Relaxed structures from a DFT study of RuCp2 adsorbed on fluorinated anatase TiO2(101), with 5.2 terminal F and 5.2 bridging F per nm²

They can include metastable forms and reference structures, such as a clean host or a free molecule. Learned potentials proposed many of the starting structures, and made any amorphous part.

A slab (C10F24H10O84RuTi48), relaxed in r2SCAN+rVV10 with the first 42 atoms held:
177
Lattice="11.3252 0 0 0 10.2475 0 0 0 36" pbc="T T F"
F 3.767 3.546 5.002
F 7.538 3.544 5.002
F 11.314 3.545 5
F 1.879 8.669 5.002
F 5.65 8.667 5.001
F 9.429 8.669 5.001
F 3.764 1.224 6.089
F 7.542 1.224 6.09
F 11.317 1.224 6.089
F 1.877 6.347 6.089
F 5.652 6.347 6.089
F 9.429 6.348 6.089
Ti 3.766 3.128 6.697
Ti 7.542 3.128 6.697
Ti 11.317 3.127 6.695
Ti 1.878 8.25 6.697
Ti 5.652 8.25 6.696
Ti 9.428 8.251 6.696
O 1.878 3.411 6.979
O 5.653 3.412 6.982
O 9.428 3.411 6.98
O 3.765 8.535 6.982
O 7.541 8.535 6.98
O 11.316 8.536 6.98
O 3.765 4.921 7.495
O 7.541 4.921 7.494
O 11.316 4.92 7.494
O 1.878 10.044 7.495
O 5.653 10.044 7.493
O 9.428 10.045 7.494
Ti 3.766 0.142 7.724
Ti 7.541 0.141 7.724
Ti 11.317 0.142 7.724
Ti 1.879 5.265 7.725
Ti 5.654 5.265 7.725
Ti 9.43 5.266 7.725
O 3.767 1.957 8.402
O 7.542 1.957 8.403
O 11.316 1.958 8.403
O 1.879 7.081 8.402
O 5.655 7.081 8.403
O 9.43 7.081 8.403
O 1.877 4.924 9.57
O 5.653 4.924 9.57
O 9.428 4.924 9.57
O 3.766 10.048 9.57
O 7.54 10.048 9.57
O 11.315 10.048 9.57
Ti 3.765 1.678 10.265
Ti 7.541 1.677 10.265
Ti 11.315 1.677 10.265
Ti 1.877 6.801 10.265
Ti 5.654 6.801 10.265
Ti 9.428 6.8 10.266
O 1.878 2.023 10.465
O 5.653 2.022 10.465
O 9.428 2.022 10.466
O 3.765 7.146 10.465
O 7.541 7.146 10.466
O 11.316 7.146 10.466
O 3.765 3.508 11.033
O 7.54 3.507 11.034
O 11.315 3.507 11.034
O 1.878 8.631 11.033
O 5.653 8.631 11.034
O 9.428 8.631 11.034
Ti 1.877 3.857 11.217
Ti 5.653 3.857 11.217
Ti 9.428 3.857 11.218
Ti 3.765 8.98 11.215
Ti 7.541 8.981 11.218
Ti 11.315 8.981 11.217
O 3.765 0.591 11.908
O 7.541 0.59 11.909
O 11.315 0.59 11.909
O 1.877 5.714 11.909
O 5.653 5.714 11.909
O 9.428 5.713 11.91
O 1.878 3.555 13.101
O 5.652 3.555 13.101
O 9.427 3.556 13.103
O 3.765 8.68 13.1
O 7.54 8.68 13.102
O 11.315 8.68 13.102
Ti 3.764 0.291 13.772
Ti 7.54 0.288 13.774
Ti 11.314 0.288 13.774
Ti 1.876 5.412 13.774
Ti 5.653 5.412 13.774
Ti 9.427 5.411 13.775
O 1.877 0.641 13.973
O 5.652 0.641 13.973
O 9.427 0.639 13.976
O 3.764 5.764 13.974
O 7.54 5.764 13.975
O 11.314 5.764 13.975
O 3.764 2.122 14.552
O 7.54 2.122 14.551
O 11.314 2.122 14.551
O 1.876 7.245 14.551
O 5.653 7.245 14.551
O 9.427 7.246 14.551
Ti 1.876 2.464 14.739
Ti 5.653 2.464 14.738
Ti 9.427 2.464 14.743
Ti 3.764 7.588 14.735
Ti 7.54 7.588 14.742
Ti 11.314 7.588 14.742
O 1.874 4.349 15.434
O 5.654 4.349 15.434
O 9.426 4.35 15.438
O 3.764 9.476 15.432
O 7.537 9.475 15.437
O 11.316 9.475 15.436
O 1.873 2.194 16.619
O 5.655 2.194 16.619
O 9.426 2.193 16.622
O 3.764 7.32 16.615
O 7.543 7.319 16.622
O 11.31 7.318 16.621
Ti 1.873 4.035 17.259
Ti 5.654 4.035 17.259
Ti 9.426 4.028 17.262
Ti 3.764 9.163 17.254
Ti 7.541 9.158 17.261
Ti 11.312 9.158 17.26
O 3.764 4.371 17.506
O 7.54 4.371 17.517
O 11.312 4.371 17.515
O 1.876 9.494 17.519
O 5.651 9.495 17.518
O 9.426 9.493 17.518
O 3.764 0.762 18.027
O 7.538 0.758 18.044
O 11.314 0.758 18.043
O 1.876 5.884 18.031
O 5.651 5.884 18.029
O 9.425 5.88 18.052
Ti 1.876 1.046 18.306
Ti 5.652 1.046 18.306
Ti 9.426 1.04 18.326
Ti 3.764 6.164 18.294
Ti 7.541 6.165 18.316
Ti 11.311 6.165 18.314
F 1.878 2.948 18.918
F 5.648 2.948 18.918
F 9.427 2.941 18.922
F 3.763 8.071 18.913
F 7.53 8.07 18.921
F 11.32 8.069 18.92
F 1.893 0.631 20.02
F 5.635 0.631 20.02
F 9.427 0.62 20.029
F 0.015 5.751 20.023
F 3.765 5.752 20.009
F 7.508 5.754 20.025
H 1.918 8.266 20.662
H 5.55 8.284 20.69
C 1.901 8.13 21.731
C 5.55 8.155 21.76
H 1.937 5.908 21.964
H 5.549 5.934 22.005
C 1.912 6.883 22.424
H 5.519 0.015 22.495
C 5.549 6.912 22.46
H 1.88 10.233 22.478
C 1.885 9.178 22.699
C 5.531 9.209 22.722
Ru 3.716 8.005 22.952
C 1.903 7.159 23.825
C 5.529 7.196 23.859
C 1.886 8.578 23.995
C 5.517 8.617 24.022
H 1.911 6.424 24.615
H 5.521 6.466 24.654
H 1.879 9.104 24.938
H 5.498 9.147 24.961

A slab (C10F24H10O84RuTi48), relaxed in r2SCAN+rVV10 with the first 42 atoms held:
177
Lattice="11.3252 0 0 0 10.2475 0 0 0 36" pbc="T T F"
F 3.767 3.546 5.002
F 7.538 3.544 5.002
F 11.314 3.545 5
F 1.879 8.669 5.002
F 5.65 8.667 5.001
F 9.429 8.669 5.001
F 3.764 1.224 6.089
F 7.542 1.224 6.09
F 11.317 1.224 6.089
F 1.877 6.347 6.089
F 5.652 6.347 6.089
F 9.429 6.348 6.089
Ti 3.766 3.128 6.697
Ti 7.542 3.128 6.697
Ti 11.317 3.127 6.695
Ti 1.878 8.25 6.697
Ti 5.652 8.25 6.696
Ti 9.428 8.251 6.696
O 1.878 3.411 6.979
O 5.653 3.412 6.982
O 9.428 3.411 6.98
O 3.765 8.535 6.982
O 7.541 8.535 6.98
O 11.316 8.536 6.98
O 3.765 4.921 7.495
O 7.541 4.921 7.494
O 11.316 4.92 7.494
O 1.878 10.044 7.495
O 5.653 10.044 7.493
O 9.428 10.045 7.494
Ti 3.766 0.142 7.724
Ti 7.541 0.141 7.724
Ti 11.317 0.142 7.724
Ti 1.879 5.265 7.725
Ti 5.654 5.265 7.725
Ti 9.43 5.266 7.725
O 3.767 1.957 8.402
O 7.542 1.957 8.403
O 11.316 1.958 8.403
O 1.879 7.081 8.402
O 5.655 7.081 8.403
O 9.43 7.081 8.403
O 1.878 4.924 9.57
O 5.653 4.924 9.57
O 9.428 4.924 9.57
O 3.766 10.048 9.57
O 7.54 10.048 9.57
O 11.316 10.048 9.569
Ti 3.766 1.678 10.265
Ti 7.541 1.678 10.265
Ti 11.316 1.677 10.265
Ti 1.878 6.801 10.265
Ti 5.654 6.801 10.265
Ti 9.429 6.801 10.266
O 1.879 2.022 10.465
O 5.654 2.022 10.465
O 9.428 2.022 10.466
O 3.766 7.146 10.465
O 7.541 7.146 10.466
O 11.316 7.146 10.465
O 3.766 3.507 11.033
O 7.541 3.507 11.034
O 11.316 3.507 11.034
O 1.879 8.631 11.033
O 5.654 8.631 11.034
O 9.428 8.631 11.033
Ti 1.878 3.856 11.218
Ti 5.654 3.856 11.218
Ti 9.429 3.857 11.218
Ti 3.766 8.981 11.216
Ti 7.541 8.981 11.216
Ti 11.316 8.981 11.217
O 3.767 0.59 11.909
O 7.54 0.59 11.909
O 11.316 0.59 11.908
O 1.878 5.714 11.909
O 5.654 5.713 11.909
O 9.429 5.714 11.909
O 1.879 3.556 13.101
O 5.653 3.555 13.103
O 9.427 3.556 13.101
O 3.765 8.68 13.101
O 7.542 8.68 13.102
O 11.316 8.679 13.101
Ti 3.766 0.29 13.773
Ti 7.541 0.289 13.773
Ti 11.316 0.289 13.773
Ti 1.878 5.411 13.774
Ti 5.653 5.413 13.773
Ti 9.429 5.411 13.774
O 1.879 0.639 13.973
O 5.653 0.643 13.975
O 9.428 0.639 13.974
O 3.765 5.764 13.975
O 7.541 5.764 13.975
O 11.316 5.765 13.975
O 11.316 2.121 14.547
O 5.653 7.246 14.547
O 3.766 2.122 14.553
O 7.54 2.122 14.553
O 1.879 7.245 14.552
O 9.428 7.245 14.553
Ti 1.878 2.462 14.742
Ti 5.654 2.465 14.743
Ti 9.428 2.462 14.742
Ti 3.766 7.588 14.737
Ti 7.541 7.588 14.739
Ti 11.316 7.589 14.741
O 1.875 4.347 15.434
O 9.431 4.347 15.434
O 5.654 4.354 15.436
O 3.77 9.475 15.435
O 7.536 9.475 15.435
O 11.316 9.476 15.434
O 1.874 2.191 16.619
O 5.653 2.199 16.625
O 9.431 2.191 16.619
O 3.773 7.319 16.619
O 7.534 7.319 16.62
O 11.315 7.323 16.618
Ti 1.872 4.027 17.258
Ti 5.652 4.035 17.259
Ti 9.432 4.027 17.258
Ti 3.764 9.165 17.259
Ti 7.541 9.164 17.259
Ti 11.315 9.161 17.259
O 3.764 4.372 17.509
O 7.541 4.372 17.51
O 11.315 4.359 17.52
O 1.877 9.499 17.51
O 5.653 9.49 17.533
O 9.429 9.499 17.511
O 3.767 0.76 18.035
O 7.539 0.76 18.037
O 1.871 5.882 18.015
O 9.434 5.881 18.018
O 11.316 0.759 18.051
O 5.653 5.879 18.067
Ti 1.878 1.04 18.323
Ti 5.653 1.043 18.321
Ti 9.428 1.04 18.324
Ti 3.754 6.164 18.294
Ti 7.548 6.164 18.297
Ti 11.314 6.167 18.309
F 1.888 2.942 18.921
F 9.417 2.942 18.922
F 5.651 2.955 18.924
F 3.739 8.072 18.915
F 7.562 8.072 18.916
F 11.315 8.069 18.916
F 1.891 0.613 20.026
F 5.652 0.645 20.03
F 9.416 0.613 20.027
F 3.711 5.766 20.011
F 7.592 5.766 20.014
F 11.317 5.756 20.018
H 5.654 7.926 20.416
H 5.661 4.358 21.047
C 5.638 8.117 21.475
H 3.452 8.188 21.932
H 7.811 8.205 21.988
C 5.645 4.534 22.109
C 4.471 8.259 22.28
C 6.783 8.267 22.31
H 3.46 4.632 22.562
H 7.816 4.65 22.624
C 4.478 4.678 22.916
C 6.788 4.688 22.948
Ru 5.625 6.539 22.988
C 4.894 8.497 23.623
C 6.324 8.503 23.642
C 4.898 4.919 24.26
C 6.328 4.925 24.28
H 4.248 8.644 24.475
H 6.946 8.654 24.51
H 4.251 5.077 25.108
H 6.949 5.089 25.147

A slab (C10F24H10O84RuTi48, net moment 1 μB), relaxed in r2SCAN+rVV10 with the first 42 atoms held:
177
Lattice="11.3252 0 0 0 10.2475 0 0 0 36" pbc="T T F"
F 3.767 3.546 5.002
F 7.538 3.544 5.002
F 11.314 3.545 5
F 1.879 8.669 5.002
F 5.65 8.667 5.001
F 9.429 8.669 5.001
F 3.764 1.224 6.089
F 7.542 1.224 6.09
F 11.317 1.224 6.089
F 1.877 6.347 6.089
F 5.652 6.347 6.089
F 9.429 6.348 6.089
Ti 3.766 3.128 6.697
Ti 7.542 3.128 6.697
Ti 11.317 3.127 6.695
Ti 1.878 8.25 6.697
Ti 5.652 8.25 6.696
Ti 9.428 8.251 6.696
O 1.878 3.411 6.979
O 5.653 3.412 6.982
O 9.428 3.411 6.98
O 3.765 8.535 6.982
O 7.541 8.535 6.98
O 11.316 8.536 6.98
O 3.765 4.921 7.495
O 7.541 4.921 7.494
O 11.316 4.92 7.494
O 1.878 10.044 7.495
O 5.653 10.044 7.493
O 9.428 10.045 7.494
Ti 3.766 0.142 7.724
Ti 7.541 0.141 7.724
Ti 11.317 0.142 7.724
Ti 1.879 5.265 7.725
Ti 5.654 5.265 7.725
Ti 9.43 5.266 7.725
O 3.767 1.957 8.402
O 7.542 1.957 8.403
O 11.316 1.958 8.403
O 1.879 7.081 8.402
O 5.655 7.081 8.403
O 9.43 7.081 8.403
O 1.878 4.924 9.571
O 5.653 4.924 9.571
O 9.429 4.924 9.571
O 3.767 10.048 9.571
O 7.54 10.048 9.571
O 11.316 10.048 9.57
Ti 3.767 1.677 10.265
Ti 7.541 1.677 10.265
Ti 11.316 1.679 10.265
Ti 1.879 6.801 10.265
Ti 5.654 6.8 10.266
Ti 9.428 6.801 10.266
O 1.879 2.023 10.464
O 5.654 2.023 10.465
O 9.428 2.023 10.465
O 3.766 7.147 10.464
O 7.541 7.146 10.465
O 11.316 7.147 10.465
O 3.766 3.507 11.037
O 7.541 3.507 11.037
O 11.316 3.507 11.036
O 1.879 8.631 11.036
O 5.654 8.63 11.037
O 9.429 8.631 11.036
Ti 1.879 3.857 11.216
Ti 5.654 3.857 11.218
Ti 9.428 3.857 11.216
Ti 3.767 8.981 11.216
Ti 7.541 8.981 11.216
Ti 11.316 8.981 11.213
O 3.767 0.59 11.91
O 7.54 0.59 11.91
O 11.317 0.591 11.908
O 1.88 5.714 11.91
O 5.654 5.714 11.911
O 9.428 5.714 11.91
O 1.878 3.555 13.103
O 5.654 3.556 13.105
O 9.429 3.555 13.103
O 3.766 8.68 13.104
O 7.541 8.68 13.104
O 11.316 8.68 13.101
Ti 3.767 0.288 13.774
Ti 7.541 0.288 13.774
Ti 11.316 0.292 13.771
Ti 1.88 5.413 13.774
Ti 5.654 5.411 13.775
Ti 9.428 5.412 13.774
O 1.879 0.643 13.972
O 5.654 0.641 13.976
O 9.429 0.643 13.972
O 3.767 5.765 13.975
O 7.541 5.765 13.975
O 11.316 5.766 13.973
O 3.767 2.121 14.555
O 7.541 2.121 14.555
O 11.316 2.121 14.556
O 1.879 7.245 14.555
O 5.654 7.245 14.555
O 9.428 7.245 14.555
Ti 1.88 2.465 14.736
Ti 5.654 2.464 14.742
Ti 9.428 2.465 14.736
Ti 3.767 7.589 14.74
Ti 7.54 7.589 14.74
Ti 11.316 7.589 14.731
O 1.881 4.35 15.436
O 9.427 4.35 15.436
O 5.654 4.351 15.44
O 3.764 9.476 15.438
O 7.543 9.476 15.438
O 11.316 9.477 15.432
O 1.883 2.194 16.623
O 5.654 2.193 16.625
O 9.425 2.194 16.623
O 3.771 7.319 16.625
O 7.536 7.319 16.625
O 11.316 7.321 16.619
Ti 1.883 4.035 17.259
Ti 5.654 4.026 17.262
Ti 9.425 4.034 17.259
Ti 3.769 9.159 17.26
Ti 7.539 9.159 17.26
Ti 11.316 9.166 17.252
O 3.768 4.372 17.517
O 7.54 4.372 17.517
O 11.316 4.372 17.508
O 1.879 9.497 17.518
O 5.654 9.495 17.52
O 9.429 9.497 17.518
O 3.766 0.758 18.048
O 7.542 0.758 18.048
O 11.316 0.763 18.028
O 1.879 5.884 18.031
O 9.428 5.884 18.031
O 5.654 5.88 18.057
Ti 1.879 1.048 18.302
Ti 5.654 1.041 18.326
Ti 9.428 1.048 18.302
Ti 3.769 6.167 18.311
Ti 7.538 6.167 18.311
Ti 11.316 6.166 18.283
F 1.876 2.949 18.921
F 5.654 2.942 18.927
F 9.432 2.949 18.921
F 3.756 8.072 18.924
F 7.552 8.072 18.924
F 11.316 8.076 18.914
F 1.859 0.632 20.021
F 5.654 0.622 20.032
F 9.449 0.632 20.021
F 3.733 5.76 20.025
F 7.575 5.76 20.025
F 11.316 5.769 20.009
H 1.799 8.28 20.635
H 9.509 8.281 20.637
C 1.815 8.144 21.704
C 9.494 8.146 21.706
H 1.804 5.923 21.937
H 9.504 5.924 21.94
H 1.801 0 22.447
H 9.511 0.001 22.448
C 1.819 6.898 22.398
C 9.49 6.899 22.401
C 1.811 9.193 22.671
C 9.5 9.194 22.672
Ru 11.318 7.996 22.913
C 1.816 7.172 23.799
C 9.494 7.174 23.802
C 1.812 8.592 23.968
C 9.5 8.594 23.969
H 1.814 6.438 24.59
H 9.496 6.441 24.593
H 1.798 9.117 24.91
H 9.517 9.12 24.911

A slab (C10F24H10O84RuTi48), relaxed in r2SCAN+rVV10 with the first 42 atoms held:
177
Lattice="11.3252 0 0 0 10.2475 0 0 0 36" pbc="T T F"
F 3.767 3.546 5.002
F 7.538 3.544 5.002
F 11.314 3.545 5
F 1.879 8.669 5.002
F 5.65 8.667 5.001
F 9.429 8.669 5.001
F 3.764 1.224 6.089
F 7.542 1.224 6.09
F 11.317 1.224 6.089
F 1.877 6.347 6.089
F 5.652 6.347 6.089
F 9.429 6.348 6.089
Ti 3.766 3.128 6.697
Ti 7.542 3.128 6.697
Ti 11.317 3.127 6.695
Ti 1.878 8.25 6.697
Ti 5.652 8.25 6.696
Ti 9.428 8.251 6.696
O 1.878 3.411 6.979
O 5.653 3.412 6.982
O 9.428 3.411 6.98
O 3.765 8.535 6.982
O 7.541 8.535 6.98
O 11.316 8.536 6.98
O 3.765 4.921 7.495
O 7.541 4.921 7.494
O 11.316 4.92 7.494
O 1.878 10.044 7.495
O 5.653 10.044 7.493
O 9.428 10.045 7.494
Ti 3.766 0.142 7.724
Ti 7.541 0.141 7.724
Ti 11.317 0.142 7.724
Ti 1.879 5.265 7.725
Ti 5.654 5.265 7.725
Ti 9.43 5.266 7.725
O 3.767 1.957 8.402
O 7.542 1.957 8.403
O 11.316 1.958 8.403
O 1.879 7.081 8.402
O 5.655 7.081 8.403
O 9.43 7.081 8.403
O 1.878 4.924 9.571
O 5.653 4.924 9.571
O 9.429 4.924 9.571
O 3.766 10.048 9.571
O 7.54 10.047 9.571
O 11.316 10.048 9.57
Ti 3.766 1.678 10.265
Ti 7.542 1.678 10.265
Ti 11.316 1.678 10.265
Ti 1.878 6.801 10.265
Ti 5.654 6.802 10.265
Ti 9.429 6.801 10.266
O 1.879 2.023 10.464
O 5.654 2.023 10.464
O 9.429 2.023 10.465
O 3.766 7.147 10.464
O 7.542 7.147 10.465
O 11.317 7.147 10.464
O 3.766 3.507 11.036
O 7.541 3.507 11.036
O 11.316 3.507 11.037
O 1.879 8.631 11.036
O 5.654 8.63 11.037
O 9.429 8.631 11.037
Ti 1.878 3.857 11.217
Ti 5.654 3.857 11.216
Ti 9.429 3.857 11.217
Ti 3.766 8.981 11.214
Ti 7.542 8.981 11.214
Ti 11.316 8.982 11.216
O 3.767 0.591 11.909
O 7.541 0.59 11.909
O 11.317 0.59 11.909
O 1.879 5.714 11.91
O 5.654 5.714 11.909
O 9.43 5.714 11.911
O 1.88 3.556 13.104
O 5.654 3.556 13.105
O 9.428 3.556 13.104
O 3.765 8.68 13.104
O 7.542 8.68 13.104
O 11.317 8.679 13.104
Ti 3.766 0.291 13.773
Ti 7.542 0.291 13.773
Ti 11.316 0.289 13.773
Ti 1.878 5.412 13.774
Ti 5.654 5.414 13.772
Ti 9.43 5.412 13.774
O 1.879 0.641 13.973
O 5.654 0.645 13.973
O 9.428 0.641 13.973
O 3.766 5.766 13.975
O 7.542 5.766 13.975
O 11.317 5.767 13.974
O 3.766 2.122 14.558
O 7.541 2.121 14.558
O 11.316 2.121 14.552
O 1.879 7.245 14.557
O 5.654 7.246 14.552
O 9.428 7.245 14.558
Ti 1.878 2.464 14.74
Ti 5.654 2.466 14.738
Ti 9.43 2.464 14.74
Ti 3.766 7.59 14.734
Ti 7.542 7.59 14.734
Ti 11.316 7.591 14.739
O 1.875 4.349 15.437
O 9.432 4.349 15.437
O 5.654 4.354 15.436
O 3.771 9.476 15.436
O 7.537 9.476 15.436
O 11.316 9.477 15.437
O 1.874 2.192 16.624
O 5.654 2.2 16.628
O 9.434 2.192 16.624
O 3.771 7.321 16.623
O 7.537 7.321 16.623
O 11.317 7.323 16.623
Ti 1.873 4.026 17.259
Ti 5.654 4.037 17.256
Ti 9.435 4.026 17.259
Ti 3.764 9.166 17.258
Ti 7.544 9.167 17.258
Ti 11.316 9.159 17.26
O 3.765 4.374 17.509
O 7.543 4.374 17.509
O 11.316 4.362 17.523
O 1.878 9.502 17.512
O 5.654 9.492 17.534
O 9.43 9.501 17.512
O 3.768 0.762 18.038
O 7.54 0.762 18.038
O 1.873 5.882 18.026
O 9.435 5.882 18.026
O 11.316 0.759 18.058
O 5.654 5.881 18.06
Ti 1.878 1.043 18.322
Ti 5.654 1.047 18.312
Ti 9.43 1.042 18.322
Ti 3.757 6.167 18.285
Ti 7.552 6.168 18.285
Ti 11.316 6.17 18.311
F 1.891 2.943 18.927
F 9.417 2.943 18.927
F 5.654 2.96 18.927
F 3.745 8.076 18.919
F 7.562 8.077 18.919
F 11.317 8.071 18.922
F 1.898 0.616 20.029
F 9.41 0.616 20.03
F 5.654 0.653 20.029
F 3.735 5.774 20.012
F 7.574 5.776 20.012
F 11.317 5.761 20.023
H 5.655 8.012 20.374
H 5.665 4.275 20.99
C 5.648 8.173 21.438
H 3.465 8.216 21.904
H 7.825 8.237 21.929
C 5.66 4.455 22.053
C 4.485 8.263 22.252
C 6.801 8.274 22.265
H 3.479 4.566 22.515
H 7.837 4.585 22.532
C 4.499 4.628 22.858
C 6.814 4.638 22.867
Ru 5.648 6.506 22.899
C 4.918 8.436 23.602
C 6.35 8.443 23.61
C 4.934 4.903 24.191
C 6.366 4.91 24.196
H 4.276 8.541 24.462
H 6.982 8.555 24.477
H 4.293 5.08 25.04
H 6.999 5.093 25.05
